Tetragonal SrAuIn2Ge from first principles

The starting structure is a guess, made by putting other elements into another crystal's structure, and relaxing or resizing it with learned potentials.

Method
The geometry is from r2SCAN (our DFT code, 500 eV cutoff) under symmetry constraints. Values from the hybrid HSE06 (our DFT code) follow a separate relaxation.

Computing times, on virtual CPUs of a shared AMD EPYC server
Method | k-points | One run
r2SCAN (our DFT code) | 9×9×9 | 80 s on 1 CPU
MS-B86bl (VASP) | 9×9×9 | not given
r2SCAN+SOC (our DFT code) | 9×9×9 | 2.7 min on 1 CPU
HSE06 (our DFT code) | 7×7×7 | 80 s on 4 CPUs
One run is the wall time to compute the 5-atom cell from scratch, at fixed geometry with those k-points, plus any analysis of its bands, orbitals and charges, which differs between methods.

The plasma energy is the unscreened one, from the bands' slopes on the Fermi surface, which was sampled on a fine grid of its own, and not on the k-mesh. It is not the plasmon's energy, which is shifted by transitions between bands. Among metals that have been measured, Drude fits to optical data mostly come within 10% of such values for simple and noble metals. They are up to about 40% lower for transition metals and their compounds, and lower still for strongly correlated ones. The mean over directions is a root mean square, and can be far from the value in any one direction: here the values in the basal plane and along c differ by a factor of up to 1.8. Spin-orbit coupling can matter with Au: in tests on metals with 5d elements, it lowered the plasma energy by 5% typically and 17% at most. The resistivity is only the part that phonons cause in a perfect, ordered crystal, by the Boltzmann equation with harmonic phonons and no thermal expansion. In tests, half of 74 compounds measured 1.1 to 2 times r2SCAN's value, or 1.2 to 2.1 times PBEsol's, in part from their defects. A quarter measured more, carbides often several times as much, and a few about a third less than was computed. Spin-orbit coupling is left out, and can matter with Au: in tests with Ta, W, Re, Ir and Pt, leaving it out put the resistivity 4 to 36% low. The mean over directions is the inverse of the mean conductivity, and is near a polycrystal's value. HSE06 tends to make a metal's bands too wide and its moments too large, so a GGA is often nearer to measurement.

Structure
The crystal is tetragonal, I4mm (No. 107), with a = 4.551 Å, c = 11.891 Å. Its sites are Ge 2a (0, 0, 0.4007); Sr 2a (0, 0, 0.0004); In 4b (0, 1/2, 0.2495); Au 2a (0, 0, 0.6126).

Stability
At 0 K, r2SCAN finds no imaginary vibration in a supercell of 135 atoms.

Properties
Formation energy (eV/atom): r2SCAN gives −0.556, HSE06 gives −0.505
Volume per atom (Å³): r2SCAN gives 24.62, HSE06 gives 24.76
Resistivity from phonons at 300 K (mean over directions), in μΩ cm: r2SCAN gives 17.6
Drude plasma energy (mean over directions), in eV: r2SCAN gives 4.43

It has no band gap in r2SCAN. It has none in HSE06 either.